Relaxed structures: I-42d SiO2(001) on P63mc AlN(10-10)

2 cells of SiO2(001) on 3 of AlN(10-10), with [010] along [0001]; the film is strained by +1.8% and −4.8% in the plane and +0.8% along its normal. The learned potential PET-MAD placed the film on the substrate, for up to three pairs of terminations. DFT then relaxed up to 6 Å on each side of the interface, with the rest of the substrate held and the rest of the film rigid, and the same atoms of each slab alone.

The strained slab of I-42d SiO2(001) alone (40 O and 20 Si atoms), relaxed in r2SCAN+rVV10:
60
Lattice="0 4.9718 0 -9.3047 0 0 0 0 30.24" pbc="T T F"
O -7.252 2.828 6.756
O -4.929 1.407 7.047
O -2.455 2.607 7.083
O -0.294 4.253 7.107
O -2.764 0.11 7.652
Si -6.409 1.741 7.651
Si -8.099 3.903 7.66
Si -3.465 1.534 7.761
Si -1.733 3.878 7.789
O -7.253 0.334 7.868
O -8.452 2.92 8.937
O -6.026 2.675 8.953
O -3.639 1.945 9.334
O -1.538 3.567 9.383
Si -4.894 2.64 10.097
Si -0.252 2.897 10.109
O -0.582 1.447 10.785
O -4.537 4.072 10.797
O -5.463 1.604 11.185
O -8.973 3.916 11.203
Si -4.893 0.278 11.886
Si -0.24 0.278 11.886
O -8.383 0.852 12.839
O -3.731 0.852 12.839
O -6.058 4.673 12.833
O -1.406 4.673 12.833
Si -7.218 0.279 13.788
Si -2.565 0.279 13.788
O -6.68 1.524 14.673
O -2.028 1.524 14.673
O -7.753 4.008 14.677
O -3.101 4.008 14.677
Si -7.219 2.764 15.564
Si -2.567 2.764 15.564
O -8.384 2.187 16.512
O -3.732 2.187 16.512
O -6.057 3.338 16.517
O -1.405 3.338 16.517
Si -4.891 2.765 17.466
Si -0.239 2.765 17.466
O -5.367 1.504 18.36
O -0.715 1.504 18.36
O -9.068 3.969 18.421
O -4.416 3.969 18.421
Si -4.665 0.354 19.252
Si -0.013 0.354 19.252
O -7.892 0.851 19.794
O -3.24 0.851 19.794
O -5.56 0.089 20.572
O -0.908 0.089 20.572
Si -6.962 0.671 21.102
Si -2.31 0.671 21.102
O -6.848 2.143 21.768
O -2.195 2.143 21.768
O -7.558 4.606 22.182
O -2.906 4.606 22.182
Si -7.845 3.093 22.607
Si -3.192 3.093 22.607
O -8.988 2.637 23.485
O -4.336 2.637 23.485
